Relaxed structures from a DFT study of the aqueous equilibrium [RuO3(OH)(H2O)] ⇌ [RuO4]⁻ + H2O + H⁺

They can include metastable forms and fragments. Learned potentials proposed many of the starting structures.

A dissolved species (3 H, 5 O and 1 Ru atoms, doublet), relaxed in B3LYP-D4 in a continuum of water:
9
pbc="F F F"
Ru -0.437 0.203 -0.132
O -0.955 0.313 1.475
O -0.058 -1.415 -0.624
O 1.609 0.254 0.889
O 0.298 1.389 -1.087
O -2.141 0.234 -0.947
H 2.325 0.065 0.256
H 1.682 -0.436 1.572
H -2.324 -0.609 -1.402

A dissolved species (1 H, 4 O and 1 Ru atoms, doublet), relaxed in B3LYP-D4 in a continuum of water:
6
pbc="F F F"
Ru -0.044 -0.257 0.386
O 0.069 1.004 -0.978
O -1.389 -1.237 0.146
O -0.372 0.87 1.64
O 1.467 -0.951 0.641
H 0.269 0.571 -1.834

A dissolved species (3 H, 5 O and 1 Ru atoms, doublet), relaxed in B3LYP-D4 in a continuum of water:
9
pbc="F F F"
Ru -0.878 -0.366 -0.301
O -2.522 -0.795 0.002
O -0.162 -1.861 -0.625
O -1.025 0.878 -1.434
O -0.665 0.224 1.471
O 1.41 0.302 -0.487
H 1.569 1.248 -0.328
H 2.023 -0.17 0.103
H 0.25 0.54 1.6

A dissolved species (3 H, 5 O and 1 Ru atoms, doublet), relaxed in B3LYP-D4 in a continuum of water:
9
pbc="F F F"
Ru 0.321 0.319 0.028
O 1.635 -0.764 0.354
O -0.523 0.824 1.407
O 1.511 1.781 -0.125
O -0.253 0.274 -1.56
O -0.976 -1.533 0.318
H -0.811 -2.196 -0.375
H 1.019 2.608 -0.288
H -1.922 -1.313 0.242

A dissolved species (1 H, 4 O and 1 Ru atoms, doublet), relaxed in B3LYP-D4 in a continuum of water:
6
pbc="F F F"
Ru -0.09 0.495 0.071
O 1.012 0.016 1.3
O -0.29 -1.133 -0.801
O 0.685 1.57 -0.964
O -1.556 0.899 0.789
H 0.24 -1.848 -0.395

A dissolved species with 12 outer waters (27 H, 17 O and 1 Ru atoms, doublet), relaxed in B3LYP-D4 in a continuum of water:
45
pbc="F F F"
Ru -1.106 -0.838 1.597
O -1.792 0.657 2.118
O -1.191 -2.242 2.533
O 0.591 -0.348 2.847
O -0.065 -0.626 0.257
O -2.654 -1.238 0.504
H 1.107 0.412 2.415
H 1.22 -1.13 2.836
H -2.394 -1.91 -0.19
O -4.765 -2.131 2.029
H -4.029 -1.805 1.461
H -5.549 -2.09 1.462
O 2.191 -2.461 2.674
H 3.057 -2.341 3.092
H 2.376 -2.523 1.703
O -0.947 2.006 -1.639
H -1.127 2.689 -2.303
H -1.836 1.611 -1.422
O 1.935 1.548 1.65
H 1.26 2.18 1.285
H 2.312 1.096 0.861
O 0.993 0.301 -2.513
H 1.255 0.605 -3.395
H 0.26 0.906 -2.227
O 0.669 -2.464 -2.166
H 1.298 -2.599 -1.424
H 0.727 -1.498 -2.344
O -3.339 0.961 -0.94
H -3.867 0.649 -1.69
H -3.135 0.147 -0.412
O 0.032 3.22 0.673
H 0.414 4.08 0.392
H -0.323 2.81 -0.149
O -1.86 -3.026 -1.331
H -0.941 -2.812 -1.645
H -2.406 -3.037 -2.132
O 2.579 -2.502 -0.043
H 2.8 -1.554 -0.23
H 3.366 -3.005 -0.3
O 2.906 0.16 -0.572
H 3.761 0.463 -0.913
H 2.263 0.276 -1.318
O 1.152 5.689 -0.021
H 0.72 6.107 -0.782
H 2.082 5.606 -0.287

A dissolved species with 12 outer waters (27 H, 17 O and 1 Ru atoms, doublet), relaxed in B3LYP-D4 in a continuum of water:
45
pbc="F F F"
Ru -0.879 0.447 -2.243
O -2.242 0.339 -1.252
O 0.348 -0.771 -2.17
O 0.02 1.314 -0.421
O -0.329 1.899 -2.97
O -1.661 -0.184 -3.835
H 0.996 1.519 -0.495
H -0.1 0.72 0.385
H -1.733 -1.186 -3.806
O -2.512 0.82 2.961
H -2.933 1.291 2.196
H -3.17 0.172 3.255
O -3.478 2.134 0.762
H -3.34 1.48 0.055
H -2.749 2.784 0.612
O 2.137 -0.39 2.812
H 2.4 -1.082 2.142
H 2.32 -0.777 3.682
O 2.62 1.891 -0.471
H 2.886 2.696 -0.941
H 2.883 2.018 0.482
O -0.363 -0.229 1.675
H -1.124 0.108 2.215
H 0.439 -0.237 2.248
O 3.246 2.015 2.141
H 2.753 2.704 2.613
H 2.86 1.159 2.456
O -0.115 -2.451 0.106
H 0.116 -1.982 -0.72
H -0.325 -1.714 0.73
O 3.132 -0.653 -1.396
H 3.065 0.28 -1.087
H 2.269 -0.805 -1.822
O -2.474 -3.279 -1.054
H -1.655 -3.046 -0.55
H -2.655 -4.204 -0.832
O 2.645 -2.186 0.864
H 2.9 -1.645 0.077
H 1.722 -2.453 0.663
O -1.908 -2.833 -3.685
H -1.071 -3.282 -3.883
H -2.095 -3.043 -2.733
O -1.263 3.696 0.224
H -0.74 2.893 -0.006
H -0.842 4.05 1.021

A dissolved species with 12 outer waters (27 H, 17 O and 1 Ru atoms, doublet), relaxed in B3LYP-D4 in a continuum of water:
45
pbc="F F F"
Ru 0.71 1.128 -1.152
O -0.417 1.544 0.031
O 1.474 -0.384 -1.362
O 2.108 1.4 0.522
O 1.551 2.401 -1.968
O -0.549 0.913 -2.576
H 3.063 1.219 0.259
H 1.825 0.729 1.208
H -1.027 0.062 -2.378
O 4.611 1.212 -0.26
H 5.219 0.813 0.38
H 4.802 2.186 -0.234
O -2.384 -3.747 -2.38
H -3.196 -4.13 -2.016
H -1.648 -4.18 -1.879
O 0.939 -0.376 2.108
H 1.363 -0.784 2.878
H 0.639 -1.13 1.535
O -0.201 -4.667 -0.97
H -0.118 -3.906 -0.344
H -0.346 -5.443 -0.407
O -1.93 0.119 2.503
H -2.34 0.313 1.631
H -0.964 0.118 2.348
O -0.186 -2.368 0.582
H -0.887 -2.566 1.25
H -0.668 -1.889 -0.135
O -3.315 0.414 0.069
H -3.213 1.184 -0.546
H -4.27 0.297 0.185
O -2.113 -2.622 2.551
H -2.159 -1.634 2.604
H -2.986 -2.9 2.237
O 4.799 3.934 -0.209
H 5.491 4.303 0.361
H 3.95 4.108 0.267
O -1.715 -1.248 -1.449
H -2.42 -0.798 -0.929
H -2.093 -2.085 -1.811
O -2.79 2.402 -1.76
H -1.994 1.979 -2.156
H -3.438 2.433 -2.481
O 2.324 4.137 1
H 2.358 4.336 1.948
H 2.143 3.173 0.947

A dissolved species with 12 outer waters (27 H, 17 O and 1 Ru atoms, doublet), relaxed in B3LYP-D4 in a continuum of water:
45
pbc="F F F"
Ru -0.549 -0.478 -1.718
O -1.057 0.87 -0.839
O -0.435 -2.094 -1.206
O 1.264 -0.186 -0.472
O 0.44 -0.131 -3.104
O -2.104 -0.657 -2.772
H 2.036 -0.759 -0.77
H 1.024 -0.429 0.475
H -2.87 -0.8 -2.148
O 1.907 2.475 -0.409
H 2.754 2.597 0.046
H 1.724 1.504 -0.368
O -3.771 -2.674 1.308
H -3.9 -2.128 0.497
H -4.198 -3.522 1.112
O 3.298 -1.56 -1.422
H 3.741 -0.891 -2.008
H 3.964 -1.806 -0.762
O -3.69 1.148 0.866
H -4.401 1.157 1.524
H -2.848 1.201 1.393
O 0.39 -0.689 1.959
H -0.141 -1.523 1.903
H 1.036 -0.81 2.694
O -1.034 -2.963 1.464
H -0.799 -2.859 0.523
H -2.018 -2.867 1.468
O -4.002 -0.92 -0.844
H -3.891 -0.131 -0.245
H -4.915 -0.872 -1.166
O -1.396 1.42 2.307
H -0.767 0.669 2.2
H -0.95 2.185 1.874
O 2.193 -0.99 4.024
H 2.271 -0.181 4.555
H 3.096 -1.164 3.713
O 2.232 2.116 -3.165
H 1.529 1.448 -3.274
H 2.149 2.381 -2.22
O -0.161 3.583 1.056
H 0.579 3.221 0.511
H -0.778 3.965 0.414
O 4.322 0.332 -3.09
H 5.108 0.787 -2.752
H 3.617 1.028 -3.13

A dissolved species with 12 outer waters (25 H, 16 O and 1 Ru atoms, doublet), relaxed in B3LYP-D4 in a continuum of water:
42
pbc="F F F"
Ru -3.905 1.515 0.159
O -2.934 1.488 -1.397
O -5.324 0.632 -0.073
O -4.259 3.194 0.26
O -2.886 1.106 1.437
H -2.393 0.59 -1.508
O -0.426 2.443 3.205
H 0.28 2.917 3.669
H -0.815 3.107 2.579
O -1.46 -0.519 -1.491
H -0.531 -0.178 -1.411
H -1.419 -1.318 -2.076
O 0.48 0.312 1.761
H 0.173 1.103 2.272
H 0.654 0.619 0.85
O -1.457 4.194 1.372
H -2.418 4.085 1.289
H -1.098 3.799 0.539
O 2.486 -1.784 -0.424
H 3.342 -1.981 -0.872
H 2.688 -1.644 0.533
O -0.54 3.009 -0.938
H 0.035 2.251 -0.74
H -1.38 2.595 -1.22
O -1.114 -2.909 -2.701
H -0.525 -2.918 -3.471
H -0.549 -3.193 -1.934
O 2.652 -1.251 2.27
H 3.407 -0.712 2.548
H 1.893 -0.617 2.2
O 1.061 0.411 -1.068
H 1.639 -0.381 -0.887
H 1.502 0.891 -1.786
O 4.824 -2.349 -1.788
H 5.569 -1.777 -1.543
H 5.144 -3.249 -1.613
O -1.308 -1.724 1.061
H -0.699 -1.053 1.444
H -1.551 -1.317 0.202
O 0.297 -3.482 -0.422
H 1.131 -2.96 -0.475
H -0.265 -2.948 0.188

A dissolved species with 12 outer waters (25 H, 16 O and 1 Ru atoms, doublet), relaxed in B3LYP-D4 in a continuum of water:
42
pbc="F F F"
Ru -3.061 -1.855 0.672
O -1.467 -1.045 0.109
O -4.438 -0.901 0.432
O -2.851 -3.004 1.897
O -3.139 -2.887 -0.724
H -1.069 -1.469 -0.738
O 2.123 -2.252 -0.473
H 1.782 -1.827 0.354
H 2.599 -3.048 -0.193
O 0.894 -0.934 1.588
H 1.187 0.004 1.496
H 0.029 -0.964 1.122
O 3.089 -0.402 -2.331
H 2.835 -1.05 -1.636
H 3.081 0.474 -1.885
O 0.309 2.318 -2.397
H 0.354 1.476 -2.903
H -0.229 2.105 -1.599
O -0.601 -0.958 3.9
H -0.351 -0.23 4.489
H 0.067 -0.946 3.173
O 2.725 2.125 -1.184
H 1.881 2.31 -1.68
H 3.316 2.871 -1.367
O 1.543 1.71 1.225
H 2.091 1.929 0.429
H 1.828 2.308 1.932
O -0.956 1.704 0.017
H -0.115 1.763 0.528
H -1.166 0.745 0.008
O -0.26 -2.111 -1.899
H 0.596 -2.301 -1.449
H -0.026 -1.433 -2.577
O -2.847 -0.458 2.46
H -2.022 -0.603 2.995
H -2.89 0.51 2.238
O 0.709 -0.164 -3.601
H 0.763 -0.303 -4.559
H 1.635 -0.271 -3.251
O -2.993 2.159 1.771
H -2.235 2.144 1.133
H -2.721 2.762 2.479

A dissolved species (4 O and 1 Ru atoms, charge -1, doublet), relaxed in B3LYP-D4 in a continuum of water:
5
pbc="F F F"
Ru 0 0 0
O -1.721 0.058 -0.054
O 0.449 -1.283 1.059
O 0.706 1.45 0.608
O 0.566 -0.225 -1.613

A dissolved species (4 O and 1 Ru atoms, charge -1, doublet), relaxed in B3LYP-D4 in a continuum of water:
5
pbc="F F F"
Ru 0 0 0
O 0.13 -1.644 -0.5
O 0.67 0.224 1.572
O -1.654 0.476 0.091
O 0.854 0.944 -1.163

A dissolved species with 12 outer waters (24 H, 16 O and 1 Ru atoms, charge -1, doublet), relaxed in B3LYP-D4 in a continuum of water:
41
pbc="F F F"
Ru -2.515 -0.232 0.025
O -2.517 -1.821 -0.698
O -1.01 0.028 0.844
O -3.77 -0.2 1.181
O -2.618 0.921 -1.231
O -0.317 -1.838 -2.592
H -1.196 -1.885 -2.171
H 0.287 -1.818 -1.819
O 2.366 1.21 2.946
H 3.307 1.378 3.104
H 2.294 0.225 2.847
O 1.472 2.305 0.564
H 1.816 1.917 1.402
H 1.769 1.691 -0.15
O -4.998 -2.823 -1.567
H -4.787 -3.567 -2.15
H -4.124 -2.472 -1.293
O -0.658 -1.972 3.008
H -0.897 -1.157 2.532
H -0.751 -2.66 2.312
O 2.076 -1.484 2.593
H 1.983 -1.553 1.62
H 1.162 -1.686 2.9
O -0.836 -3.587 0.714
H -1.03 -4.528 0.595
H -1.511 -3.102 0.189
O 1.047 -1.674 -0.074
H 0.382 -1.021 0.238
H 0.626 -2.529 0.156
O 2.092 4.894 0.159
H 1.911 3.924 0.29
H 2.73 4.937 -0.57
O 0.264 0.729 -3.362
H -0.028 -0.199 -3.18
H 0.578 0.719 -4.279
O -0.282 6.16 -0.481
H -0.818 6.111 0.324
H 0.562 5.703 -0.246
O 2.276 0.569 -1.448
H 2.054 -0.298 -1.062
H 1.611 0.684 -2.168

A dissolved species with 12 outer waters (24 H, 16 O and 1 Ru atoms, charge -1, doublet), relaxed in B3LYP-D4 in a continuum of water:
41
pbc="F F F"
Ru 2.41 -0.713 -1.008
O 0.729 -1.122 -0.975
O 3.089 -0.999 0.547
O 2.638 0.961 -1.356
O 3.13 -1.671 -2.235
O 2.152 0.713 5.088
H 1.938 0.216 4.269
H 1.67 1.56 4.963
O 1.273 -0.419 2.651
H 1.947 -0.617 1.968
H 0.883 0.451 2.385
O 0.619 3.021 4.488
H 1.126 3.834 4.348
H 0.364 2.717 3.582
O -3.073 -2.096 -3.31
H -3.517 -2.399 -4.116
H -3.171 -1.11 -3.314
O -0.014 1.933 2.055
H 0.266 2.303 1.187
H -0.892 1.512 1.881
O -1.265 0.863 -1.208
H -0.708 1.659 -1.054
H -0.616 0.129 -1.209
O 0.666 2.736 -0.51
H 0.832 3.642 -0.811
H 1.426 2.199 -0.827
O -0.306 -2.132 -3.466
H -0.043 -1.678 -2.644
H -1.29 -2.191 -3.419
O -2.289 0.522 1.373
H -2.043 0.61 0.423
H -1.93 -0.357 1.636
O -1.009 -1.852 2.097
H -0.153 -1.42 2.343
H -1.33 -2.264 2.913
O 1.657 -4.072 -3.077
H 2.31 -3.437 -2.733
H 0.878 -3.502 -3.266
O -3.138 0.645 -3.17
H -2.424 0.789 -2.499
H -2.795 1.033 -3.99

A dissolved species with 12 outer waters (24 H, 16 O and 1 Ru atoms, charge -1, doublet), relaxed in B3LYP-D4 in a continuum of water:
41
pbc="F F F"
Ru -0.146 -0.252 1.087
O -1.438 -1.055 0.32
O 0.512 -1.313 2.279
O -0.512 1.238 1.847
O 1.061 0.072 -0.137
O 1.333 -3.941 -0.865
H 1.858 -3.592 -0.099
H 1.914 -4.586 -1.294
O 3.879 2.175 1.573
H 2.995 2.555 1.371
H 3.872 1.289 1.157
O 2.679 -2.867 1.28
H 1.931 -2.421 1.73
H 3.203 -2.113 0.931
O 0.679 2.385 -1.557
H 1.306 2.488 -2.289
H 0.885 1.509 -1.155
O -1.737 -1.062 -2.957
H -1.835 -1.154 -3.917
H -0.804 -1.343 -2.766
O -4.388 -0.131 1.335
H -4.017 0.662 0.87
H -5.289 0.123 1.584
O -1.944 1.596 -2.193
H -1.022 1.9 -2.042
H -1.865 0.649 -2.464
O -3.321 2.053 0.092
H -2.824 1.859 -0.748
H -4.014 2.678 -0.166
O 0.852 -1.661 -2.347
H 1.004 -2.517 -1.877
H 0.986 -0.991 -1.647
O 3.712 -0.414 0.329
H 2.771 -0.237 0.091
H 4.188 -0.427 -0.516
O 1.349 3.315 1.045
H 0.73 2.701 1.483
H 1.172 3.165 0.091
O -2.852 -0.872 3.514
H -3.449 -0.871 4.275
H -3.416 -0.591 2.754

A dissolved species with 12 outer waters (24 H, 16 O and 1 Ru atoms, charge -1, doublet), relaxed in B3LYP-D4 in a continuum of water:
41
pbc="F F F"
Ru -0.509 2.296 1.041
O -2.168 2.189 1.477
O 0.475 1.155 1.884
O 0.049 3.868 1.457
O -0.399 1.956 -0.647
O -0.691 -0.677 -1.575
H -0.197 -0.634 -2.432
H -0.607 0.224 -1.198
O 3.06 0.389 0.973
H 2.174 0.686 1.26
H 2.966 -0.581 0.804
O 1.566 2.103 -2.719
H 0.895 2.179 -2.013
H 2.411 1.925 -2.234
O -1.596 -4.661 -0.173
H -1.086 -5.463 0.009
H -0.965 -3.919 -0.006
O -3.244 -1.445 -0.992
H -2.353 -1.17 -1.32
H -3.877 -0.991 -1.568
O 0.842 -0.294 -3.813
H 0.349 -0.126 -4.63
H 1.133 0.602 -3.496
O 0.095 -2.527 0.281
H -0.23 -2.124 1.127
H -0.15 -1.866 -0.413
O 2.802 -2.293 0.416
H 3.11 -2.858 1.141
H 1.82 -2.433 0.38
O 3.871 1.585 -1.326
H 3.58 1.135 -0.489
H 4.415 0.928 -1.788
O -3.268 -0.484 1.599
H -3.293 -0.804 0.664
H -3.006 0.454 1.536
O -0.814 -1.305 2.551
H -1.73 -1.071 2.26
H -0.325 -0.463 2.459
O -1.643 5.174 3.38
H -2.428 4.605 3.384
H -1.036 4.737 2.752

A dissolved species with 12 outer waters (24 H, 16 O and 1 Ru atoms, charge -1, doublet), relaxed in B3LYP-D4 in a continuum of water:
41
pbc="F F F"
Ru 2.333 -1.005 1.093
O 0.652 -0.531 0.904
O 2.335 -2.534 1.856
O 3.15 0.122 2.1
O 3.065 -0.947 -0.451
O 1.463 5.113 -1.625
H 1.515 4.227 -1.191
H 0.533 5.371 -1.541
O 1.726 2.645 -0.425
H 1.165 1.965 -0.855
H 1.436 2.683 0.52
O 0.077 0.566 -1.524
H 0.191 0.171 -0.628
H -0.818 0.939 -1.518
O -1.092 -2.156 3.543
H -1.129 -2.441 2.608
H -0.912 -1.195 3.487
O -2.565 -2.475 -3.875
H -3.267 -1.904 -3.528
H -1.806 -2.359 -3.247
O 1.046 2.893 2.24
H 0.568 3.72 2.4
H 0.458 2.187 2.591
O -0.418 -2.201 -2.212
H -0.215 -1.247 -2.111
H -0.672 -2.481 -1.31
O -0.556 0.676 2.993
H -1.447 0.938 2.715
H -0.151 0.262 2.191
O -1.153 -2.57 0.607
H -2.02 -2.146 0.511
H -0.517 -1.822 0.683
O -3.551 -2.568 4.732
H -4.201 -2.086 4.2
H -2.687 -2.401 4.282
O 4.431 2.101 -0.604
H 4.844 2.972 -0.696
H 3.464 2.29 -0.536
O -1.857 -1.792 -6.457
H -1.323 -0.986 -6.401
H -2.096 -1.998 -5.521

A dissolved species with 12 outer waters (24 H, 16 O and 1 Ru atoms, charge -1, doublet), relaxed in B3LYP-D4 in a continuum of water:
41
pbc="F F F"
Ru 0.361 0.958 -2.261
O -1.234 1.115 -1.642
O 1.108 -0.438 -1.561
O 1.345 2.309 -1.855
O 0.226 0.815 -3.971
O -2.88 -0.91 1.571
H -2.257 -1.667 1.64
H -2.306 -0.121 1.683
O -0.92 1.159 1.819
H -0.866 1.307 2.776
H -0.273 0.426 1.636
O 2.726 1.074 1.926
H 2.196 1.825 1.577
H 2.147 0.298 1.777
O -1.597 -3.416 -1.205
H -0.806 -3.288 -1.782
H -2.118 -2.582 -1.298
O 0.958 3.017 0.895
H 0.198 2.446 1.159
H 1.065 2.87 -0.067
O -3.034 -1.042 -1.197
H -2.416 -0.331 -1.459
H -3.066 -0.969 -0.212
O -0.96 -2.955 1.369
H -1.152 -3.231 0.43
H -0.832 -3.771 1.875
O 0.465 5.671 1.488
H 1.208 5.955 2.042
H 0.656 4.725 1.281
O 3.197 1.433 4.614
H 2.989 1.302 3.655
H 2.333 1.442 5.052
O 0.791 -0.851 1.174
H 0.891 -0.75 0.203
H 0.251 -1.669 1.297
O 0.642 -2.963 -2.771
H 0.94 -2.145 -2.326
H 0.304 -2.634 -3.636
O -0.339 -1.737 -5.069
H 0.2 -1.851 -5.866
H -0.141 -0.827 -4.761
